Relaxed structures from a DFT study of interstitial P in InP (F-43m)

They can include metastable forms, forms that only their symmetry keeps from distorting, and reference structures, such as a clean host or a free molecule. Many lattices were held, and may come from another functional. Learned potentials proposed many of the starting structures, and made any amorphous part.

A supercell with the defect (108 In and 109 P atoms, charge +1), relaxed in r2SCAN:
217
Lattice="0 0 17.7201 0 17.7203 0 -17.7203 0 0" pbc="T T T"
In -11.817 0 0.009
In -8.862 2.952 0.002
In -3.053 3.1 0.017
In -5.948 5.942 0.01
In -17.717 5.953 0.004
In -14.744 8.859 0
In -8.836 8.878 0.002
In -2.969 8.859 -0.001
In -17.71 11.758 0.011
In -11.76 11.773 0.017
In -14.661 14.59 0.013
In -8.861 14.772 0.001
In -17.665 1.051 0.056
P -17.119 16.439 0.604
P -1.418 15.981 1.407
P -13.309 16.226 1.448
P -10.34 1.477 1.478
P -4.401 1.479 1.451
P -7.376 4.416 1.48
P -1.494 4.496 1.486
P -13.178 4.552 1.52
P -16.233 7.403 1.487
P -10.283 7.413 1.497
P -4.455 7.401 1.48
P -13.259 10.313 1.484
P -1.484 10.313 1.487
P -7.387 10.351 1.492
P -16.223 13.201 1.498
P -10.336 13.304 1.484
P -4.45 13.255 1.489
P -7.377 16.248 1.473
P -16.031 1.944 1.689
In -2.842 0.001 2.843
In -5.896 14.779 2.948
In -14.848 17.69 2.872
In -11.813 2.941 2.97
In -5.893 2.94 2.955
In -8.851 5.888 2.966
In -14.745 5.957 2.975
In -2.983 5.954 2.976
In -11.781 8.862 2.976
In -5.927 8.864 2.97
In 0 8.859 2.976
In -14.738 11.754 2.982
In -8.856 11.838 2.966
In -2.966 11.778 2.961
In -11.823 14.778 2.957
In -8.861 17.718 2.951
In -0.029 3.178 3.109
In -17.708 14.588 3.061
P -13.333 1.447 4.387
P -7.372 1.467 4.423
P -1.443 1.484 4.396
P -10.331 4.416 4.441
P -4.429 4.428 4.429
P -7.388 7.375 4.441
P -4.449 10.331 4.446
P -10.322 10.357 4.445
P -13.291 13.289 4.43
P -7.37 13.314 4.434
P -16.272 16.225 4.411
P -10.343 16.251 4.428
P -4.347 16.262 4.356
P -16.2 4.552 4.542
P -13.259 7.403 4.461
P -1.483 7.397 4.455
P -16.236 10.313 4.461
P -1.515 13.197 4.511
In -17.711 -0.001 5.903
In -11.833 0.013 5.887
In -14.75 2.942 5.907
In -8.85 2.94 5.911
In -2.952 2.94 5.89
In -11.798 5.898 5.922
In -5.91 5.899 5.912
In -14.744 8.862 5.939
In -8.858 8.863 5.913
In -2.968 8.866 5.924
In -11.804 11.832 5.916
In -5.913 11.822 5.914
In -14.763 14.778 5.898
In -8.86 14.782 5.906
In -2.955 14.772 5.912
In -5.865 17.711 5.866
In -0.01 5.976 5.984
In -17.702 11.772 5.961
P -16.242 1.477 7.38
P -10.342 1.468 7.378
P -4.422 1.47 7.372
P -13.279 4.416 7.389
P -7.384 4.422 7.385
P -1.481 4.418 7.378
P -16.223 7.413 7.437
P -10.331 7.385 7.39
P -4.439 7.376 7.387
P -7.386 10.343 7.386
P -1.49 10.326 7.413
P -13.276 10.357 7.398
P -16.236 13.304 7.385
P -10.332 13.31 7.389
P -4.439 13.306 7.384
P -1.473 16.249 7.379
P -13.293 16.251 7.377
P -7.367 16.261 7.363
In -2.952 -0.001 8.858
In -11.809 2.94 8.869
In -5.909 2.942 8.851
In -17.718 2.952 8.858
In -14.754 5.888 8.87
In -8.859 5.901 8.861
In -2.965 5.891 8.852
In -17.718 8.878 8.885
In -11.807 8.863 8.863
In -5.913 8.861 8.857
In -14.754 11.838 8.865
In -8.862 11.822 8.858
In -2.962 11.829 8.862
In -11.815 14.782 8.861
In -5.917 14.779 8.857
In 0.001 14.771 8.86
In -14.769 17.718 8.859
In -8.863 17.718 8.857
P -13.297 1.467 10.347
P -7.383 1.472 10.337
P -1.476 1.475 10.338
P -16.24 4.416 10.344
P -10.335 4.422 10.336
P -4.44 4.419 10.333
P -13.279 7.375 10.333
P -7.388 7.384 10.332
P -1.491 7.386 10.311
P -10.334 10.343 10.335
P -4.441 10.347 10.327
P -16.228 10.351 10.333
P -7.39 13.304 10.33
P -1.478 13.299 10.336
P -16.247 16.248 10.343
P -4.435 16.252 10.334
P -13.286 13.314 10.35
P -10.357 16.261 10.353
In -5.901 0.008 11.819
In -0.004 0.001 11.816
In -14.765 2.941 11.827
In -8.87 2.942 11.811
In -2.958 2.951 11.804
In -17.71 5.942 11.772
In -11.808 5.899 11.81
In -5.918 5.901 11.802
In -14.751 8.865 11.793
In -8.863 8.861 11.808
In -2.968 8.855 11.787
In -11.806 11.823 11.807
In -5.92 11.819 11.8
In -0.006 11.801 11.795
In -14.773 14.78 11.825
In -8.864 14.779 11.804
In -2.97 14.765 11.802
In -11.854 17.711 11.855
P -1.509 4.506 13.228
P -16.269 1.479 13.319
P -10.348 1.47 13.298
P -4.415 1.476 13.305
P -13.291 4.428 13.291
P -7.388 4.419 13.279
P -16.24 7.402 13.265
P -10.333 7.376 13.281
P -4.452 7.396 13.268
P -13.275 10.331 13.271
P -7.393 10.347 13.279
P -1.48 10.314 13.261
P -16.231 13.255 13.27
P -10.336 13.306 13.282
P -4.438 13.286 13.282
P -1.475 16.229 13.289
P -7.386 16.252 13.285
P -13.365 16.262 13.374
In -17.703 3.1 14.667
In -14.744 5.954 14.737
In -2.995 11.748 14.725
In -0.083 14.635 14.709
In -8.862 -0.001 14.768
In -11.83 2.94 14.768
In -5.916 2.951 14.762
In -8.868 5.891 14.755
In -2.969 5.951 14.751
In -11.796 8.867 14.752
In -5.933 8.855 14.752
In -0.001 8.859 14.751
In -14.76 11.779 14.754
In -8.858 11.829 14.758
In -11.809 14.772 14.765
In -5.918 14.765 14.75
In -2.956 17.679 14.764
In -14.877 0.002 14.878
P -1.613 1.72 16.107
P -7.382 1.475 16.244
P -10.342 4.418 16.239
P -16.234 4.497 16.226
P -4.492 4.506 16.211
P -13.265 7.398 16.237
P -7.409 7.386 16.229
P -1.483 7.4 16.237
P -16.233 10.313 16.236
P -10.308 10.326 16.231
P -4.459 10.314 16.24
P -13.211 13.198 16.206
P -1.5 13.172 16.22
P -7.384 13.299 16.242
P -10.341 16.249 16.247
P -4.431 16.229 16.245
P -13.323 1.484 16.277
P -16.316 15.983 16.304
In -3.012 14.635 17.637
In -5.904 0.001 17.715
In -14.61 3.178 17.691
In -11.736 5.976 17.71
In -5.925 11.8 17.714
